Relaxed point defects in CdInSbTe (R3m)

Each is one defect in a periodic cell, named by the atoms that it adds and removes. Nearby atoms may have rearranged, and its site needn't be the most stable one. Unless it was free, the lattice is the bulk crystal's, which may come from another functional.

In in place of one Cd atom (Cd11In13Sb12Te12, charge -1), loosely relaxed in r2SCAN+rVV10:
48
Lattice="-9.2091 2.6584 -7.5548 -2.3023 -9.3045 -7.5548 -11.5113 1.3292 7.5548" pbc="T T T"
Sb -11.633 -6.717 -12.486
In -11.533 -4.123 -11.421
Te -11.507 -4.072 -8.562
Te -6.816 -3.922 -8.613
Te -4.81 -8.037 -8.486
Te -15.948 -4.009 -8.53
Te -9.36 -0.102 -8.475
Cd -9.1 -5.248 -7.633
Cd -18.226 -5.359 -7.491
Cd -4.665 -5.415 -7.497
Cd -16.183 -1.359 -7.538
Cd -11.622 -1.442 -7.476
Cd -7.02 -1.313 -7.505
Cd -13.752 -5.394 -7.439
Sb -9.146 -5.288 -4.862
Sb -18.476 -5.341 -4.727
Sb -4.597 -5.331 -4.71
Sb -20.754 -1.382 -4.73
Sb -16.096 -1.322 -4.745
Sb -11.54 -1.327 -4.686
Sb -6.918 -1.315 -4.718
Sb -13.811 2.629 -4.683
Sb -13.86 -5.368 -4.644
In -11.434 -6.613 -3.933
In -18.394 -2.66 -3.894
In -7.039 1.371 -3.864
In -6.909 -6.654 -3.832
In -13.815 -2.691 -3.809
In -9.216 -2.663 -3.839
In -4.636 -2.672 -3.79
In -16.132 1.339 -3.815
In -16.2 -6.664 -3.745
In -11.489 1.327 -3.688
Te -10.694 -6.191 -1.249
Te -13.866 -2.716 -0.958
Te -9.16 -2.51 -0.982
Te -16.186 1.319 -0.961
Te -6.998 1.379 -1.004
Te -4.652 -2.679 -0.948
Te -11.654 1.251 -0.835
In -13.396 -7.695 -0.393
Cd -11.471 -3.823 0.054
Cd -13.991 -0.098 0.119
Cd -4.784 -0.032 0.086
Cd -9.259 0.079 0.119
Sb -13.84 -0.025 2.896
Sb -9.274 -0.028 2.912
In -11.564 -1.411 3.818

In in place of one Cd atom (Cd23In25Sb24Te24, charge +1), relaxed in r2SCAN+rVV10:
96
Lattice="4.6045 -13.2921 -7.5548 9.2091 -10.6337 7.5548 -11.5113 -11.9629 0" pbc="T T T"
In 4.607 -13.296 -7.478
Sb -2.283 -25.252 -4.724
Sb -4.586 -21.263 -4.727
Sb 0.012 -21.27 -4.74
Sb -2.297 -17.278 -4.738
Sb 2.305 -17.298 -4.731
Sb 6.905 -17.306 -4.727
Sb -0.016 -13.278 -4.733
Sb 4.602 -13.294 -4.669
Sb 2.28 -9.297 -4.728
In -4.557 -26.618 -3.843
In 0.022 -26.59 -3.827
In -2.286 -22.592 -3.828
In 2.308 -22.6 -3.835
In -6.911 -22.536 -3.843
In -4.6 -18.595 -3.826
In -0.01 -18.616 -3.828
In 4.6 -18.626 -3.821
In -2.312 -14.624 -3.827
In 2.247 -14.649 -3.845
In -0.02 -10.624 -3.823
Te 2.299 -30.567 -0.992
Te -0.002 -26.584 -0.981
Te 4.606 -26.58 -0.988
Te -2.301 -22.596 -0.984
Te 2.305 -22.592 -0.988
Te 6.915 -22.591 -0.992
Te 11.528 -22.61 -0.975
Te -4.604 -18.611 -0.981
Te 0.004 -18.607 -0.985
Te 4.597 -18.609 -0.979
Te 9.207 -18.616 -0.98
Te -6.898 -14.623 -0.992
Te -2.296 -14.618 -0.984
Te 2.308 -14.612 -1.006
Te 6.895 -14.621 -0.998
Te -4.612 -10.627 -0.985
Te -0.005 -10.628 -0.985
Te 4.6 -10.641 -1
Te -2.301 -6.633 -0.987
Te 2.298 -6.641 -0.981
Te 0.001 -2.644 -0.978
Cd 0.006 -31.873 0.048
Cd 2.305 -27.904 0.034
Cd 6.895 -27.924 0.031
Cd 0.005 -23.923 0.02
Cd 4.605 -23.923 0.028
Cd 9.178 -23.949 0.045
Cd -2.297 -19.938 0.022
Cd 2.297 -19.941 0.042
Cd 6.897 -19.938 0.038
Cd -4.591 -15.954 0.034
Cd 4.595 -15.952 0.031
Cd 0.007 -15.947 0.027
Cd 9.205 -15.947 0.035
Cd -2.305 -11.961 0.032
Cd 2.294 -11.962 0.027
Cd 6.905 -11.964 0.02
Cd -4.608 -7.969 0.03
Cd -0.007 -7.973 0.032
Cd 4.605 -7.979 0.038
Cd -2.34 -3.99 0.048
Cd 4.582 -31.881 0.051
Cd -9.173 -15.957 0.05
Cd -6.876 -11.99 0.056
Sb 2.308 -27.916 2.82
Sb 0.017 -23.934 2.815
Sb 4.612 -23.922 2.814
Sb -2.295 -19.926 2.817
Sb 2.307 -19.939 2.836
Sb 6.899 -19.932 2.822
Sb -4.599 -15.952 2.819
Sb 4.601 -15.958 2.816
Sb 9.204 -15.953 2.832
Sb 0.011 -15.947 2.812
Sb -2.292 -11.964 2.816
Sb 2.304 -11.967 2.812
Sb 6.897 -11.977 2.814
Sb 0.005 -7.982 2.815
Sb 4.611 -7.986 2.834
In 0.003 -29.227 3.727
In 2.321 -25.257 3.716
In -2.297 -25.241 3.682
In -4.582 -21.28 3.685
In -0.007 -21.274 3.686
In 4.605 -21.269 3.725
In -6.89 -17.287 3.726
In -2.291 -17.265 3.716
In 2.299 -17.278 3.724
In 6.897 -17.276 3.724
In 0.005 -13.292 3.72
In 4.591 -13.303 3.712
In 2.301 -9.313 3.716
Te -0.013 -21.283 6.58
Te 2.29 -17.294 6.568
Te 4.595 -13.295 6.558

Te in place of one Sb atom (Cd24In24Sb23Te25, charge +1), relaxed in r2SCAN+rVV10:
96
Lattice="4.6045 -13.2921 -7.5548 9.2091 -10.6337 7.5548 -11.5113 -11.9629 0" pbc="T T T"
Sb 2.315 -17.308 -4.753
Sb 6.889 -17.315 -4.756
Sb -0.023 -13.269 -4.755
Sb 2.264 -9.303 -4.759
Sb -2.284 -25.235 -4.749
Sb -4.573 -21.267 -4.75
Sb 0.012 -21.267 -4.739
Sb -2.298 -17.285 -4.742
Te 4.601 -13.29 -4.707
In -4.502 -26.65 -3.813
In 0.006 -26.595 -3.829
In -2.28 -22.586 -3.807
In 2.3 -22.608 -3.824
In -6.913 -22.47 -3.811
In -4.603 -18.6 -3.827
In -0.008 -18.61 -3.825
In 4.599 -18.641 -3.813
In 2.19 -14.68 -3.811
In -2.314 -14.63 -3.832
In -0.033 -10.619 -3.816
Te 2.302 -30.562 -0.993
Te -0.007 -26.58 -0.986
Te 4.6 -26.583 -0.989
Te -2.297 -22.593 -0.973
Te 2.296 -22.599 -0.982
Te 6.895 -22.597 -0.992
Te 11.499 -22.591 -0.973
Te -4.602 -18.616 -0.986
Te 0 -18.606 -0.985
Te 4.591 -18.619 -0.977
Te 9.193 -18.602 -0.996
Te -6.898 -14.627 -0.992
Te -2.299 -14.622 -0.991
Te 2.311 -14.614 -0.99
Te 6.883 -14.614 -0.989
Te 4.599 -10.654 -0.986
Te -4.604 -10.632 -0.987
Te -0.013 -10.635 -0.981
Te -2.305 -6.651 -0.99
Te 2.303 -6.66 -0.994
Te 0 -2.671 -0.972
Cd -0.005 -31.878 0.005
Cd 4.601 -31.883 0.018
Cd 2.298 -27.906 0.028
Cd 6.895 -27.914 0.03
Cd 0 -23.928 0.042
Cd 4.594 -23.93 0.03
Cd 9.186 -23.934 0.011
Cd -2.3 -19.934 0.039
Cd 2.286 -19.948 0.042
Cd 6.899 -19.942 0.028
Cd -9.192 -15.965 0.007
Cd -4.598 -15.957 0.025
Cd -0.004 -15.952 0.031
Cd 4.595 -15.972 0.043
Cd 9.203 -15.943 0.028
Cd -6.891 -11.976 0.019
Cd -2.313 -11.971 0.035
Cd 2.28 -11.958 0.044
Cd 6.918 -11.956 0.045
Cd -4.609 -7.977 0.029
Cd -0.005 -7.977 0.03
Cd 4.609 -7.981 0.03
Cd -2.323 -3.997 0.013
Sb 2.31 -27.916 2.813
Sb 0.01 -23.927 2.829
Sb 4.609 -23.926 2.814
Sb -2.296 -19.937 2.825
Sb 2.297 -19.942 2.829
Sb 6.889 -19.935 2.813
Sb -4.599 -15.953 2.81
Sb 0.003 -15.952 2.815
Sb 4.598 -15.955 2.825
Sb 9.202 -15.949 2.819
Sb -2.306 -11.968 2.819
Sb 2.295 -11.972 2.825
Sb 6.904 -11.968 2.832
Sb -0.004 -7.992 2.815
Sb 4.605 -7.985 2.821
In 0.004 -29.229 3.714
In 2.31 -25.259 3.717
In -2.295 -25.248 3.72
In -4.595 -21.265 3.719
In -0.002 -21.27 3.725
In 4.593 -21.272 3.723
In -6.894 -17.282 3.712
In -2.299 -17.277 3.716
In 2.294 -17.284 3.724
In 6.9 -17.278 3.721
In -0.01 -13.3 3.724
In 4.597 -13.296 3.717
In 2.3 -9.311 3.718
Te 0.012 -21.263 6.587
Te 2.303 -17.277 6.568
Te 4.594 -13.295 6.562
Cd -2.302 -22.595 7.495

Sb in place of one Te atom (Cd24In24Sb25Te23, charge -1), relaxed in r2SCAN+rVV10:
96
Lattice="4.6045 -13.2921 -7.5548 9.2091 -10.6337 7.5548 -11.5113 -11.9629 0" pbc="T T T"
Cd 4.585 -13.299 -7.532
Sb -2.31 -17.286 -4.755
Sb 2.325 -17.291 -4.753
Sb 0.001 -13.273 -4.76
Sb -2.3 -25.253 -4.73
Sb -4.609 -21.264 -4.726
Sb 0.011 -21.252 -4.732
Sb 6.908 -17.289 -4.729
Sb 4.592 -13.302 -4.738
Sb 2.295 -9.303 -4.726
In -4.611 -26.584 -3.84
In 0.009 -26.58 -3.835
In -6.913 -22.603 -3.834
In -2.292 -22.585 -3.839
In 2.308 -22.59 -3.831
In -4.596 -18.6 -3.821
In 0.005 -18.579 -3.842
In 4.6 -18.613 -3.817
In -2.278 -14.629 -3.845
In 2.276 -14.635 -3.847
In -0.011 -10.638 -3.822
Te 2.298 -30.565 -0.98
Te -0.013 -26.58 -0.984
Te 4.593 -26.594 -0.969
Te -2.3 -22.591 -0.99
Te 2.307 -22.593 -0.98
Te 6.91 -22.58 -0.972
Te 11.501 -22.582 -0.977
Te -4.611 -18.613 -0.967
Te 0.002 -18.602 -0.983
Te 4.607 -18.609 -0.972
Te 9.203 -18.604 -0.981
Te -6.894 -14.616 -0.984
Te -2.297 -14.615 -0.985
Te 2.299 -14.616 -0.993
Te 6.898 -14.618 -0.99
Te -4.6 -10.623 -0.98
Te -0.001 -10.628 -0.977
Te 4.597 -10.635 -0.984
Te -2.286 -6.644 -0.974
Te 2.301 -6.648 -0.976
Te 0.016 -2.67 -0.978
Cd 4.595 -31.908 0.038
Cd 2.292 -27.909 0.042
Cd 6.982 -27.873 -0.008
Cd 9.201 -24.015 -0.009
Cd 0.002 -23.92 0.04
Cd 4.617 -23.93 0.032
Cd -2.296 -19.934 0.04
Cd 2.301 -19.934 0.043
Cd 6.901 -19.938 0.048
Cd 11.506 -19.938 0.038
Cd -4.595 -15.947 0.038
Cd 0.003 -15.944 0.047
Cd 4.592 -15.95 0.04
Cd 9.197 -15.947 0.046
Cd -6.904 -11.955 0.035
Cd -2.3 -11.959 0.043
Cd 2.292 -11.965 0.045
Cd 6.905 -11.96 0.038
Cd -4.603 -7.953 0.03
Cd -0.007 -7.976 0.046
Cd 2.31 -3.985 0.036
Cd -2.366 -3.939 0
Cd 4.598 -7.98 0.051
Sb 2.299 -27.915 2.834
Sb -0.003 -23.929 2.829
Sb 4.62 -23.923 2.825
Sb -2.306 -19.941 2.829
Sb 2.304 -19.928 2.832
Sb 6.91 -19.923 2.835
Sb -4.599 -15.954 2.828
Sb 0.013 -15.942 2.837
Sb 4.601 -15.914 2.817
Sb 9.191 -15.944 2.836
Sb -2.287 -11.964 2.832
Sb 2.336 -11.984 2.82
Sb 6.872 -11.984 2.814
Sb 0.016 -7.977 2.832
Sb 4.605 -7.992 2.839
In -0.014 -29.236 3.727
In -2.326 -25.236 3.73
In 2.31 -25.246 3.718
In -4.6 -21.296 3.732
In 0.003 -21.264 3.721
In 4.607 -21.261 3.723
In -6.905 -17.288 3.723
In -2.289 -17.278 3.724
In 2.325 -17.265 3.74
In 6.873 -17.263 3.739
In 0.027 -13.276 3.745
In 2.3 -9.337 3.739
In 4.602 -13.294 3.872
Te -0.006 -21.274 6.572
Te 2.282 -17.286 6.583
Sb 4.609 -13.297 6.619

One Cd vacancy (Cd23In24Sb24Te24, charge -2), relaxed in r2SCAN+rVV10:
95
Lattice="4.6045 -13.2921 -7.5548 9.2091 -10.6337 7.5548 -11.5113 -11.9629 0" pbc="T T T"
Sb 4.609 -13.29 -5.162
Sb 2.306 -17.233 -4.75
Sb 6.903 -17.236 -4.755
Sb 0.04 -13.311 -4.752
Sb 2.339 -9.335 -4.757
Sb -2.335 -25.265 -4.745
Sb -4.631 -21.289 -4.744
Sb -0.005 -21.26 -4.718
Sb -2.305 -17.285 -4.721
In 4.604 -18.57 -3.851
In 2.446 -14.533 -3.883
In 6.768 -14.535 -3.884
In 4.609 -10.794 -3.882
In 0.029 -10.649 -3.855
In -0.038 -26.578 -3.83
In -2.322 -22.603 -3.838
In 2.304 -22.589 -3.828
In -4.61 -18.636 -3.835
In 0.028 -18.585 -3.837
In -2.276 -14.608 -3.85
Te 2.306 -30.598 -0.963
Te 0.006 -26.583 -0.973
Te 4.603 -26.592 -0.977
Te -2.3 -22.599 -0.979
Te 2.303 -22.604 -0.972
Te 6.926 -22.605 -0.973
Te -4.596 -18.606 -0.976
Te -0.006 -18.608 -0.978
Te 4.601 -18.603 -0.984
Te 9.228 -18.61 -0.985
Te -6.929 -14.606 -0.959
Te -2.31 -14.623 -0.988
Te 2.308 -14.614 -1.006
Te 6.908 -14.612 -1.01
Te -4.62 -10.637 -0.974
Te 0.004 -10.634 -0.987
Te 4.611 -10.633 -1.008
Te -2.294 -6.622 -0.977
Te 2.31 -6.627 -0.985
Te 11.743 -22.727 -0.904
Te 0.006 -2.38 -0.893
Cd 4.616 -32.044 -0.002
Cd 2.3 -27.948 0.046
Cd 6.929 -27.91 0.039
Cd 9.334 -23.849 -0.013
Cd 11.5 -20.08 -0.018
Cd 6.917 -19.932 0.031
Cd -4.633 -15.938 0.041
Cd 0.006 -15.938 0.039
Cd 4.613 -15.931 0.04
Cd 9.201 -15.948 0.042
Cd -2.306 -11.961 0.041
Cd 2.321 -11.961 0.039
Cd -7.025 -11.882 -0.005
Cd -4.598 -7.965 0.041
Cd 0.011 -7.967 0.035
Cd 4.605 -7.978 0.04
Cd -2.171 -3.914 -0.012
Cd 2.171 -3.927 -0.015
Cd -0.007 -23.93 0.09
Cd 4.618 -23.93 0.053
Cd -2.305 -19.944 0.082
Cd 2.298 -19.937 0.058
Cd 6.899 -11.965 0.068
Sb 2.299 -27.914 2.838
Sb 4.596 -23.935 2.842
Sb 2.277 -19.956 2.848
Sb 6.919 -19.947 2.825
Sb -4.605 -15.957 2.836
Sb -0.008 -15.963 2.833
Sb 4.609 -15.944 2.832
Sb 9.215 -15.934 2.836
Sb -2.313 -11.967 2.836
Sb 2.31 -11.963 2.832
Sb 0.004 -7.961 2.831
Sb 4.625 -7.982 2.833
Sb -0.032 -23.911 2.87
Sb -2.303 -19.976 2.862
Sb 6.938 -11.947 2.852
In 2.271 -25.249 3.749
In 4.604 -21.261 3.726
In -2.314 -17.311 3.745
In 2.31 -17.286 3.73
In 6.917 -17.283 3.724
In 11.504 -17.318 3.71
In 0 -13.295 3.722
In 4.632 -13.275 3.741
In 2.308 -9.294 3.727
In 4.57 -5.306 3.711
In -0.002 -21.266 3.886
In 9.204 -13.306 3.876
In 6.894 -9.301 3.868
Te 2.287 -17.288 6.582
Te 4.622 -13.284 6.589
Te -0.238 -21.404 6.671

Cd in place of one In atom (Cd25In23Sb24Te24, charge -1), relaxed in r2SCAN+rVV10:
96
Lattice="4.6045 -13.2921 -7.5548 9.2091 -10.6337 7.5548 -11.5113 -11.9629 0" pbc="T T T"
Cd 4.588 -13.295 -7.526
Sb -2.309 -25.263 -4.732
Sb -4.608 -21.272 -4.735
Sb 0.006 -21.265 -4.746
Sb -2.31 -17.288 -4.725
Sb 2.316 -17.282 -4.726
Sb 6.908 -17.285 -4.739
Sb 0.006 -13.284 -4.73
Sb 4.601 -13.296 -4.736
Sb 2.303 -9.307 -4.739
In 2.309 -22.598 -3.853
In -4.613 -26.591 -3.827
In -0.003 -26.589 -3.843
In -6.913 -22.599 -3.827
In -2.298 -22.595 -3.847
In -4.611 -18.611 -3.831
In 0.005 -18.604 -3.838
In 4.606 -18.617 -3.837
In -2.291 -14.622 -3.836
In 2.297 -14.622 -3.827
In -0.004 -10.63 -3.839
Te 2.299 -30.576 -0.99
Te -0.006 -26.589 -0.993
Te 4.608 -26.594 -0.997
Te -2.296 -22.594 -1.003
Te 2.308 -22.604 -1
Te 6.914 -22.603 -1.009
Te 11.501 -22.6 -1.001
Te -4.614 -18.615 -0.982
Te 0.004 -18.606 -0.987
Te 4.611 -18.623 -0.996
Te 9.207 -18.611 -0.992
Te -6.909 -14.62 -0.993
Te -2.303 -14.621 -0.985
Te 2.309 -14.619 -0.989
Te 6.895 -14.621 -0.99
Te -4.608 -10.629 -0.993
Te -0.006 -10.626 -0.998
Te 4.602 -10.643 -0.989
Te -2.301 -6.631 -1.013
Te 2.298 -6.645 -0.996
Te -0.002 -2.658 -1.003
Cd 4.61 -31.897 0.029
Cd 2.306 -27.913 0.026
Cd 6.929 -27.905 0.039
Cd 9.202 -23.952 0.037
Cd 0.002 -23.927 0.029
Cd 4.618 -23.934 0.022
Cd 6.909 -19.959 0.025
Cd 11.507 -19.954 0.026
Cd -2.301 -19.938 0.034
Cd 2.306 -19.946 0.032
Cd -4.609 -15.952 0.035
Cd 9.195 -15.952 0.036
Cd 0.008 -15.944 0.043
Cd -6.912 -11.961 0.034
Cd -2.303 -11.958 0.032
Cd -4.599 -7.959 0.018
Cd -0.018 -7.967 0.02
Cd 4.591 -7.987 0.039
Cd -2.312 -3.975 0.042
Cd 2.289 -3.985 0.027
Cd 4.598 -15.98 0.06
Cd 2.282 -11.957 0.062
Cd 6.922 -11.956 0.063
Sb 2.296 -27.921 2.817
Sb 0.011 -23.935 2.818
Sb 4.617 -23.931 2.814
Sb -2.299 -19.929 2.823
Sb 2.302 -19.947 2.822
Sb 6.918 -19.94 2.811
Sb -4.608 -15.961 2.823
Sb 0.011 -15.947 2.831
Sb 4.598 -15.902 2.825
Sb 9.195 -15.944 2.823
Sb -2.307 -11.973 2.82
Sb 2.342 -11.99 2.827
Sb 6.872 -11.982 2.829
Sb 0.004 -7.97 2.807
Sb 4.603 -7.992 2.825
In -0.022 -29.239 3.707
In 2.311 -25.256 3.709
In -2.327 -25.223 3.688
In -4.59 -21.3 3.69
In 0.001 -21.272 3.71
In 4.615 -21.266 3.708
In -6.912 -17.3 3.711
In -2.289 -17.271 3.713
In 2.341 -17.276 3.693
In 6.86 -17.267 3.68
In 0.028 -13.265 3.693
In 2.286 -9.348 3.682
Cd 4.61 -13.288 3.781
Te -0.007 -21.267 6.564
Te 2.298 -17.277 6.556
Te 4.61 -13.297 6.61
